Relaxed structures: In0.4375Ga0.5625As/GaAs0.9375Sb0.0625 on GaAs(001)

Each layer is strained to the substrate's lattice, and an alloy is one quasirandom cell.

A superlattice of the two layers (As47Ga38In10Sb), relaxed in r2SCAN:
96
Lattice="7.9917 0 0 0 7.9917 0 0 0 35.1886" pbc="T T T"
Ga 4.013 4.012 0.755
In 7.966 4.028 0.8
Ga 4.014 7.976 0.797
In 7.968 7.958 0.803
As 5.874 3.998 2.333
As 2.108 4.083 2.253
As 2.09 7.906 2.288
As 5.896 0.002 2.367
In 2.043 2.015 3.805
Ga 5.932 2.017 3.776
Ga 2.056 5.978 3.764
Ga 5.939 5.98 3.765
As 7.991 5.915 5.112
As 7.873 2.091 5.236
As 4.001 5.992 5.256
As 4.104 1.993 5.374
Ga 4.023 4.029 6.717
Ga 7.945 4.042 6.693
Ga 4.038 7.952 6.726
In 7.955 7.96 6.723
As 1.997 4 8.064
As 2.109 0.004 8.168
As 5.974 4.099 8.185
As 5.886 7.893 8.29
In 2.08 2.032 9.766
In 5.936 2.028 9.773
In 2.065 5.968 9.762
Ga 5.932 5.968 9.758
As 7.888 5.986 11.163
As 0.013 2.001 11.294
As 4.107 5.967 11.399
As 4.008 2.015 11.53
In 7.953 7.945 12.845
Ga 4.042 4.032 12.912
In 7.952 4.039 12.858
Ga 4.043 7.949 12.874
As 2.081 4.114 14.339
As 2.087 7.869 14.319
As 5.917 3.997 14.474
As 5.911 7.988 14.455
In 2.023 1.991 15.815
Ga 5.954 1.993 15.885
Ga 2.037 5.996 15.866
Ga 5.962 5.996 15.883
As 7.911 1.993 17.339
As 0.005 5.998 17.268
As 3.995 5.995 17.333
As 4.064 1.995 17.405
Ga 7.977 4.012 18.726
Ga 7.977 7.975 18.733
Ga 4.008 4.013 18.77
Ga 4.008 7.972 18.773
As 1.989 4 20.152
As 6.001 4.018 20.181
As 1.99 7.986 20.155
As 6 7.968 20.185
Ga 2.003 1.998 21.567
Ga 5.989 1.998 21.571
Ga 1.993 5.993 21.585
Ga 5.998 5.992 21.62
As 0.001 1.997 22.963
As 3.994 1.998 23.004
As 0.008 5.993 23.02
As 3.988 5.993 23.019
Ga 0.003 0.026 24.399
Ga 3.994 0.001 24.438
Ga 0.003 3.968 24.399
Ga 3.994 3.994 24.438
As 1.975 0.02 25.838
As 6.017 0.019 25.835
As 1.975 3.975 25.838
As 6.017 3.976 25.835
Ga 1.902 5.993 27.216
Ga 6.09 5.993 27.217
Ga 1.988 1.998 27.294
Ga 6.004 1.998 27.294
As 0.002 1.999 28.737
As 3.994 1.998 28.704
As 0.001 5.992 28.741
Sb 3.995 5.992 28.711
Ga 0.003 0.008 30.174
Ga 3.993 0.094 30.207
Ga 3.993 3.9 30.21
Ga 0.003 3.988 30.18
As 2.006 0.023 31.615
As 5.987 0.029 31.601
As 2.008 3.973 31.622
As 5.985 3.966 31.608
Ga 2.042 5.997 33.017
Ga 5.952 5.997 32.981
Ga 2.014 1.994 33.068
Ga 5.981 1.994 33.06
As 7.975 5.995 34.318
As 7.99 1.996 34.411
As 4 1.989 34.538
As 4.019 6.004 34.499
